Relaxed crystal structures

Cs4Bi3O2F15 (Pmm2), relaxed in r2SCAN:
{"group": "Pmm2", "cell": {"a": 8.625, "b": 10.545, "c": 6.93}, "sites": [["Bi", "2e", 0.1798, 0, 0], ["Bi", "1d", 0.5, 0.5, 0.3626], ["O", "1a", 0, 0, 0.2016], ["O", "1a", 0, 0, 0.8014], ["F", "2e", 0.3411, 0, 0.2041], ["F", "2e", 0.3399, 0, 0.7892], ["F", "4i", 0.1923, 0.1947, 0.0029], ["F", "1d", 0.5, 0.5, 1.0659], ["F", "2f", 0.3577, 0.5, 0.6061], ["F", "2f", 0.266, 0.5, 0.2722], ["F", "2h", 0.5, 0.3091, 0.3667], ["Cs", "2h", 0.5, 0.2723, 0.8275], ["Cs", "2g", 0, 0.302, 0.333]]}

CsBiOF4 (Pmma), relaxed in r2SCAN:
{"group": "Pmma", "cell": {"a": 7.641, "b": 6.136, "c": 5.962}, "sites": [["Bi", "2a", 0, 0, 0], ["O", "2e", 0.25, 0, 0.1278], ["F", "8l", 0.9449, 0.2357, 0.2296], ["Cs", "2f", 0.25, 0.5, 0.4169]]}

TlAgBiF6 (Cmmm), relaxed in r2SCAN:
{"group": "Cmmm", "cell": {"a": 5.569, "b": 16.516, "c": 6.088}, "sites": [["Tl", "2a", 0, 0, 0], ["Tl", "2c", 0.5, 0, 0.5], ["Bi", "4i", 0, 0.3332, 0], ["Ag", "4j", 0, 0.1661, 0.5], ["F", "16r", 0.2373, 0.0839, 0.2087], ["F", "8m", 0.25, 0.25, 0.2236]]}

KTlBiF6 (Cmmm), relaxed in r2SCAN:
{"group": "Cmmm", "cell": {"a": 5.58, "b": 16.644, "c": 6.335}, "sites": [["K", "4i", 0, 0.3354, 0], ["Tl", "2a", 0, 0, 0], ["Tl", "2c", 0.5, 0, 0.5], ["Bi", "4j", 0, 0.1659, 0.5], ["F", "8m", 0.25, 0.25, 0.2892], ["F", "16r", 0.2414, 0.4181, 0.2984]]}

KTlBiF6 (Pmmm), relaxed in r2SCAN:
{"group": "Pmmm", "cell": {"a": 3.937, "b": 11.797, "c": 6.349}, "sites": [["Tl", "1a", 0, 0, 0], ["Tl", "1h", 0.5, 0.5, 0.5], ["Bi", "2m", 0, 0.3269, 0], ["K", "2p", 0.5, 0.159, 0.5], ["F", "2s", 0.5, 0, 0.1994], ["F", "4v", 0.5, 0.325, 0.2083], ["F", "4u", 0, 0.1586, 0.2055], ["F", "2r", 0, 0.5, 0.1993]]}

KTlBiF6 (Pmmm), relaxed in HSEsol:
{"group": "Pmmm", "cell": {"a": 3.904, "b": 11.696, "c": 6.302}, "sites": [["Tl", "1a", 0, 0, 0], ["Tl", "1h", 0.5, 0.5, 0.5], ["Bi", "2m", 0, 0.3267, 0], ["K", "2p", 0.5, 0.1583, 0.5], ["F", "2s", 0.5, 0, 0.1977], ["F", "4v", 0.5, 0.3248, 0.2076], ["F", "4u", 0, 0.1578, 0.2038], ["F", "2r", 0, 0.5, 0.1985]]}

K2TlBi2F10 (Pmmm), relaxed in r2SCAN:
{"group": "Pmmm", "cell": {"a": 3.956, "b": 19.761, "c": 6.287}, "sites": [["Tl", "1a", 0, 0, 0], ["Tl", "1h", 0.5, 0.5, 0.5], ["Bi", "2m", 0, 0.1953, 0], ["Bi", "2m", 0, 0.3966, 0], ["K", "2p", 0.5, 0.0949, 0.5], ["K", "2p", 0.5, 0.2962, 0.5], ["F", "2s", 0.5, 0, 0.2003], ["F", "4v", 0.5, 0.1955, 0.2115], ["F", "4v", 0.5, 0.3952, 0.2085], ["F", "4u", 0, 0.0947, 0.2071], ["F", "4u", 0, 0.2961, 0.2099], ["F", "2r", 0, 0.5, 0.2005]]}

Rb2TlBi2F10 (Pmmm), relaxed in r2SCAN:
{"group": "Pmmm", "cell": {"a": 3.963, "b": 19.808, "c": 6.584}, "sites": [["Tl", "1a", 0, 0, 0], ["Tl", "1h", 0.5, 0.5, 0.5], ["Bi", "2m", 0, 0.1963, 0], ["Bi", "2m", 0, 0.3984, 0], ["Rb", "2p", 0.5, 0.0957, 0.5], ["Rb", "2p", 0.5, 0.2985, 0.5], ["F", "2s", 0.5, 0, 0.1904], ["F", "4v", 0.5, 0.1967, 0.2009], ["F", "4v", 0.5, 0.3989, 0.2002], ["F", "4u", 0, 0.0952, 0.1959], ["F", "4u", 0, 0.2976, 0.1985], ["F", "2r", 0, 0.5, 0.1978]]}

K2TlBi2F10 (P4/m), relaxed in r2SCAN:
{"group": "P4/m", "cell": {"a": 8.845, "c": 6.284}, "sites": [["Tl", "1a", 0, 0, 0], ["Tl", "1d", 0.5, 0.5, 0.5], ["Bi", "4j", 0.3949, 0.8035, 0], ["K", "4k", 0.2967, 0.0999, 0.5], ["F", "8l", 0.1945, 0.9052, 0.2047], ["F", "4i", 0, 0.5, 0.2145], ["F", "8l", 0.3953, 0.2957, 0.2064]]}

K2TlBi2F10 (P4/mbm), relaxed in r2SCAN:
{"group": "P4/mbm", "cell": {"a": 5.681, "c": 30.772}, "sites": [["Tl", "2a", 0, 0, 0], ["Tl", "2c", 0, 0.5, 0.5], ["K", "4f", 0, 0.5, 0.0948], ["K", "4f", 0, 0.5, 0.293], ["Bi", "4e", 0, 0, 0.193], ["Bi", "4e", 0, 0, 0.3928], ["F", "4g", 0.1526, 0.6526, 0], ["F", "4e", 0, 0, 0.0683], ["F", "8k", 0.25, 0.75, 0.1508], ["F", "8k", 0.2501, 0.7501, 0.2355], ["F", "8k", 0.25, 0.75, 0.3504], ["F", "8k", 0.25, 0.75, 0.4352]]}

K2TlBi2F10 (P21/c), relaxed in r2SCAN:
{"group": "P2_1/c", "cell": {"a": 31.126, "b": 5.689, "c": 5.681, "beta": 89.99}, "sites": [["Tl", "2a", 0, 0, 0], ["Tl", "2d", 0.5, 0.5, 0], ["K", "4e", 0.0982, 0.4976, 0.0048], ["K", "4e", 0.295, 0.4996, 0.0023], ["Bi", "4e", 0.196, -0.0007, 0.02], ["Bi", "4e", 0.3939, 0, -0.0146], ["F", "4e", 0.98, 0.6597, 0.1625], ["F", "4e", 0.0644, 0.9161, 0.9503], ["F", "4e", 0.1543, 0.7591, 0.2448], ["F", "4e", 0.1536, 0.2404, 0.2427], ["F", "4e", 0.2384, 0.7589, 0.2413], ["F", "4e", 0.2381, 0.2411, 0.2425], ["F", "4e", 0.3517, 0.7412, 0.2626], ["F", "4e", 0.3517, 0.2588, 0.2626], ["F", "4e", 0.436, 0.7412, 0.2619], ["F", "4e", 0.436, 0.2589, 0.262]]}

KTlBiF6 (P21/c), relaxed in r2SCAN:
{"group": "P2_1/c", "cell": {"a": 18.762, "b": 5.713, "c": 5.689, "beta": 89.81}, "sites": [["Tl", "2a", 0, 0, 0], ["Tl", "2d", 0.5, 0.5, 0], ["K", "4e", 0.1623, 0.4981, 0.0036], ["Bi", "4e", 0.3242, -0.0007, 0.0178], ["F", "4e", 0.9673, 0.661, 0.1635], ["F", "4e", 0.1068, 0.9164, 0.9503], ["F", "4e", 0.2552, 0.7598, 0.2421], ["F", "4e", 0.2539, 0.2396, 0.2397], ["F", "4e", 0.3945, 0.7596, 0.2372], ["F", "4e", 0.3938, 0.2402, 0.2391]]}

KTlBiF6 (Pc), relaxed in r2SCAN:
{"group": "Pc", "cell": {"a": 18.484, "b": 5.733, "c": 5.718, "beta": 89.93}, "sites": [["Tl", "2a", 0, 0.7493, 0], ["Tl", "2a", 0.1694, 0.244, -0.002], ["K", "2a", 0.8396, 0.2508, 0.9928], ["K", "2a", 0.5103, 0.2505, -0.0014], ["Bi", "2a", 0.3436, 0.7498, 0.0187], ["Bi", "2a", 0.6754, 0.7506, 0.9753], ["F", "2a", 0.9696, 0.4141, 0.1664], ["F", "2a", 0.0239, 0.0908, 0.8408], ["F", "2a", 0.1112, 0.6789, 0.9732], ["F", "2a", 0.8894, 0.8198, 0.035], ["F", "2a", 0.2706, 0.5129, 0.235], ["F", "2a", 0.2735, 0.9907, 0.2387], ["F", "2a", 0.413, 0.5096, 0.2378], ["F", "2a", 0.4142, 0.9874, 0.2346], ["F", "2a", 0.7442, 0.9883, 0.7544], ["F", "2a", 0.7459, 0.5124, 0.7577], ["F", "2a", 0.603, 0.988, 0.763], ["F", "2a", 0.6037, 0.5112, 0.7608]]}

KTlBiF6 (P3), relaxed in r2SCAN:
{"group": "P3", "cell": {"a": 6.513, "c": 7.402}, "sites": [["Bi", "1b", "1/3", "2/3", 0.25], ["Bi", "1b", "1/3", "2/3", 0.767], ["Tl", "1c", "2/3", "1/3", 0.0417], ["K", "1c", "2/3", "1/3", 0.547], ["Tl", "1a", 0, 0, 0.3253], ["K", "1a", 0, 0, 0.8223], ["F", "3d", 0.4361, 0.3572, 0.2569], ["F", "3d", 0.4297, 0.3497, 0.8333], ["F", "3d", 0.6125, 0.723, 0.052], ["F", "3d", 0.6111, 0.7394, 0.5658]]}

RbTlBiF6 (P21/c), relaxed in r2SCAN:
{"group": "P2_1/c", "cell": {"a": 19.131, "b": 5.785, "c": 5.773, "beta": 90.1}, "sites": [["Tl", "2a", 0, 0, 0], ["Tl", "2d", 0.5, 0.5, 0], ["Rb", "4e", 0.1613, 0.4941, -0.0065], ["Bi", "4e", 0.3291, -0.0009, 0.0205], ["F", "4e", 0.9786, 0.6624, 0.1629], ["F", "4e", 0.1081, 0.9509, 0.9781], ["F", "4e", 0.2609, 0.7647, 0.2302], ["F", "4e", 0.2608, 0.2359, 0.2289], ["F", "4e", 0.3975, 0.7639, 0.2302], ["F", "4e", 0.3975, 0.2343, 0.2306]]}

KTlBiF6 (P31c), relaxed in r2SCAN:
{"group": "P31c", "cell": {"a": 6.434, "c": 15.582}, "sites": [["K", "2a", 0, 0, 0], ["K", "2b", "1/3", "2/3", 0.1282], ["Tl", "2b", "1/3", "2/3", 0.4202], ["Tl", "2b", "1/3", "2/3", 0.8863], ["Bi", "2a", 0, 0, 0.2423], ["Bi", "2b", "1/3", "2/3", 0.6465], ["F", "6c", 0.003, 0.2451, 0.6423], ["F", "6c", 0.0521, 0.5955, 0.518], ["F", "6c", 0.0578, 0.6407, 0.7423], ["F", "6c", 0.0899, 0.3184, 0.3665]]}
